Relaxed structures from a DFT study of the aqueous cleavage of the Al-N bond of Al(OH)2(H2O)-NHAl(OH)2(H2O) (a cluster model of AlN) by HCl; 3 further explicit waters, its parts already together

They can include metastable forms and fragments. Learned potentials proposed many of the starting structures.

The reactants' complex (2 Al, 1 Cl, 16 H, 1 N and 9 O atoms, singlet), relaxed in B3LYP-D4 in a continuum of water:
29
pbc="F F F"
O -2.269 -0.187 0.036
Al -1.378 -0.421 -1.456
O -2.356 -1.251 -2.639
O -0.629 1.07 -2.09
N 0.162 -1.421 -0.9
Al 1.501 -0.578 0.198
O 0.949 0.923 1.128
O 3.168 -1.087 0.343
O 0.997 -1.714 1.674
Cl -0.226 1.171 3.9
O -0.162 2.888 -0.159
O -1.441 -1.258 2.354
O 1.839 0.592 -1.357
H -3.165 0.174 0.009
H -2.023 -1.322 -3.543
H 0.59 0.92 2.065
H -0.161 -2.284 -0.45
H 0.626 -1.738 -1.76
H 0.544 1.726 0.656
H 3.803 -0.717 -0.283
H 1.561 -1.696 2.463
H 0.026 -1.611 1.988
H -0.887 1.384 -2.968
H -0.466 2.331 -0.923
H -0.971 3.172 0.294
H -1.246 -0.483 2.931
H -1.799 -0.861 1.511
H 0.99 0.919 -1.786
H 2.424 1.358 -1.239

The products' complex (2 Al, 1 Cl, 16 H, 1 N and 9 O atoms, singlet), relaxed in B3LYP-D4 in a continuum of water:
29
pbc="F F F"
O 0.845 -0.775 1.161
Al -0.859 -1.31 0.856
O -1.791 -1.043 2.302
O -0.858 -2.825 0.011
N -1.621 -0.057 -0.39
Al 1.744 0.963 -1.774
O 1.538 2.239 -0.585
O 0.246 0.419 -2.526
O 2.368 -0.401 -0.835
Cl 3.161 1.572 -3.33
O -0.043 -2.354 -2.644
O 0.985 1.642 1.991
O -1.708 1.693 2.631
H 0.93 0.152 1.599
H -2.513 -0.389 -0.774
H -0.135 0.925 -3.256
H -0.416 -3.593 0.399
H -0.995 0.134 -1.202
H 1.285 3.12 -0.892
H 1.483 -0.722 0.349
H 0.037 1.81 2.206
H 2.563 -1.216 -1.32
H -1.815 0.847 0.052
H -0.318 -2.567 -1.725
H 0.074 -1.377 -2.641
H 1.136 1.98 1.068
H -1.599 -1.554 3.101
H -1.913 1.978 3.534
H -1.81 0.709 2.634

An intermediate (2 Al, 1 Cl, 16 H, 1 N and 9 O atoms, singlet), relaxed in B3LYP-D4 in a continuum of water:
29
pbc="F F F"
O 3.052 1.312 0.052
Al 1.792 0.095 0.058
O 2.282 -1.518 -0.487
O 1.092 -0.065 1.661
N 0.51 0.766 -1.214
Al -1.382 0.744 -0.876
O -1.254 2.478 0.056
O -2.215 0.06 0.527
O -1.451 -1.018 -1.76
Cl -2.585 1.652 -2.499
O -0.083 2.196 2.349
O 0.054 -2.906 -0.746
O -0.969 -2.02 1.73
H 3.804 1.188 0.645
H 2.833 -1.571 -1.281
H -0.778 2.454 0.956
H 0.778 1.739 -1.396
H 0.692 0.278 -2.098
H -0.916 3.247 -0.429
H -2.445 0.678 1.233
H -0.895 -1.777 -1.388
H -2.338 -1.38 -1.911
H 0.429 -0.778 1.784
H 0.402 1.336 2.151
H 0.607 2.845 2.548
H 0.158 -3.731 -1.242
H 0.961 -2.476 -0.693
H -0.637 -2.53 0.964
H -1.497 -1.294 1.306

A reactant or product on its own (1 Cl, 7 H and 3 O atoms, singlet), relaxed in B3LYP-D4 in a continuum of water:
11
pbc="F F F"
Cl -2.555 -0.453 -0.345
O -0.378 1.701 -0.68
O 1.494 0.228 0.099
O 0.081 -1.806 0.485
H 0.76 0.909 -0.239
H -0.55 2.447 -0.082
H -1.157 1.087 -0.575
H 2.123 0.07 -0.628
H 0.967 -0.669 0.283
H 0.038 -2.062 1.421
H -0.823 -1.452 0.261
